Relaxed surfaces of KI13Be6 (R-3)

Miller indices refer to the conventional cell with roughly a = 18.0 Å, c = 7.8 Å. A slab's termination, or an adsorbate's site, needn't be the most stable one. Unless it was free, the lattice is the bulk crystal's, which may come from another functional.

A (02-21) slab (24 Be, 52 I and 4 K atoms), relaxed in HSE06+D4 with the first 53 atoms held:
80
Lattice="11.4019 0 0 4.2182 22.4103 0 0 0 26.4727" pbc="T T F"
I 11.849 8.192 6.746
I 13.766 19.209 6.712
K 4.768 21.516 6.817
I 8.366 0.589 7.211
I 10.114 11.815 7.276
I 9.353 4.338 7.742
I 11.399 15.503 7.729
Be 10.45 9.447 8.036
I 8.111 8.597 8.102
I 10.194 19.958 8.095
Be 12.534 20.631 8.079
Be 9.146 2.214 8.821
Be 11.207 13.309 8.772
I 5.698 5.238 8.856
I 7.779 16.509 8.88
I 3.737 1.743 9.099
I 5.891 12.955 9.087
I 13.416 12.322 9.235
Be 3.743 13.814 9.203
Be 1.679 2.799 9.294
I 1.825 5.085 9.362
I 3.832 16.128 9.405
I 6.183 20.21 9.392
I 4.047 8.756 9.541
I 11.321 1.35 9.62
Be 7.901 4.667 9.658
Be 10.01 15.872 9.658
Be 3.939 4.023 10.011
Be 6.048 15.229 10.011
Be 8.828 8.524 10.365
Be 10.937 19.729 10.365
I 11.044 9.491 10.468
I 13.153 20.696 10.468
I 7.842 2.56 10.828
I 9.951 13.766 10.828
I 8.99 6.254 11.183
I 11.099 17.46 11.183
I 7.217 9.936 11.565
I 9.326 21.141 11.565
K 5.701 6.874 11.986
K 7.81 18.079 11.986
I 4.185 3.813 12.408
I 6.294 15.018 12.408
I 2.412 7.494 12.79
I 4.521 18.699 12.79
I 3.56 11.188 13.145
I 5.669 22.393 13.145
I 11.76 4.257 13.505
I 13.869 15.463 13.505
Be 2.574 5.224 13.608
Be 4.683 16.429 13.608
Be 7.463 9.725 13.961
Be 9.572 20.93 13.961
I 9.381 1.182 14.315
Be 3.502 9.098 14.27
Be 5.617 20.263 14.269
I 9.445 16.201 14.402
I 7.308 4.742 14.528
I 9.661 8.819 14.54
I 11.495 12.6 14.616
I 11.681 19.882 14.574
Be 11.844 22.156 14.638
Be 9.773 11.12 14.723
I 5.576 0.793 14.828
I 7.638 11.985 14.858
Be 0.137 0.321 15.116
I 5.72 8.466 15.064
I 7.812 19.728 15.089
Be 2.277 11.641 15.157
Be 0.977 4.286 15.863
I 3.302 4.981 15.857
Be 3.045 15.503 15.902
I 5.377 16.334 15.854
I 2.1 9.462 16.183
I 4.161 20.614 16.171
I 0.934 1.939 16.703
I 3.331 13.145 16.651
K 8.669 3.487 17.133
I 11.144 5.71 17.212
I 13.059 16.775 17.172

A (02-21) slab with CO added as an adsorbate (24 Be, 1 C, 52 I, 4 K and 1 O atoms), relaxed in HSE06+D4 with the first 53 atoms held:
82
Lattice="11.4019 0 0 4.2182 22.4103 0 0 0 26.4727" pbc="T T F"
I 11.849 8.192 6.746
I 13.766 19.209 6.712
K 4.768 21.516 6.817
I 8.366 0.589 7.211
I 10.114 11.815 7.276
I 9.353 4.338 7.742
I 11.399 15.503 7.729
Be 10.45 9.447 8.036
I 8.111 8.597 8.102
I 10.194 19.958 8.095
Be 12.534 20.631 8.079
Be 9.146 2.214 8.821
Be 11.207 13.309 8.772
I 5.698 5.238 8.856
I 7.779 16.509 8.88
I 3.737 1.743 9.099
I 5.891 12.955 9.087
I 13.416 12.322 9.235
Be 3.743 13.814 9.203
Be 1.679 2.799 9.294
I 1.825 5.085 9.362
I 3.832 16.128 9.405
I 6.183 20.21 9.392
I 4.047 8.756 9.541
I 11.321 1.35 9.62
Be 7.901 4.667 9.658
Be 10.01 15.872 9.658
Be 3.939 4.023 10.011
Be 6.048 15.229 10.011
Be 8.828 8.524 10.365
Be 10.937 19.729 10.365
I 11.044 9.491 10.468
I 13.153 20.696 10.468
I 7.842 2.56 10.828
I 9.951 13.766 10.828
I 8.99 6.254 11.183
I 11.099 17.46 11.183
I 7.217 9.936 11.565
I 9.326 21.141 11.565
K 5.701 6.874 11.986
K 7.81 18.079 11.986
I 4.185 3.813 12.408
I 6.294 15.018 12.408
I 2.412 7.494 12.79
I 4.521 18.699 12.79
I 3.56 11.188 13.145
I 5.669 22.393 13.145
I 11.76 4.257 13.505
I 13.869 15.463 13.505
Be 2.574 5.224 13.608
Be 4.683 16.429 13.608
Be 7.463 9.725 13.961
Be 9.572 20.93 13.961
I 9.327 1.025 14.258
Be 3.508 9.097 14.268
Be 5.611 20.265 14.26
I 9.448 16.188 14.405
I 7.301 4.753 14.519
I 9.666 8.834 14.547
I 11.6 19.739 14.522
Be 9.772 11.133 14.739
I 11.5 12.613 14.695
I 7.634 11.989 14.857
I 5.578 0.712 14.966
Be 0.102 0.336 15.097
I 5.723 8.465 15.065
I 7.788 19.706 15.077
Be 11.897 21.997 15.145
Be 2.295 11.644 15.17
Be 0.99 4.311 15.86
I 3.32 4.957 15.852
Be 3.064 15.498 15.904
I 5.386 16.346 15.853
I 2.121 9.464 16.194
I 4.175 20.623 16.193
I 3.382 13.144 16.648
I 0.868 1.957 16.709
C 12.154 21.782 16.893
K 8.825 3.496 16.997
I 11.206 5.773 17.218
I 13.086 16.76 17.199
O 12.246 21.613 17.995
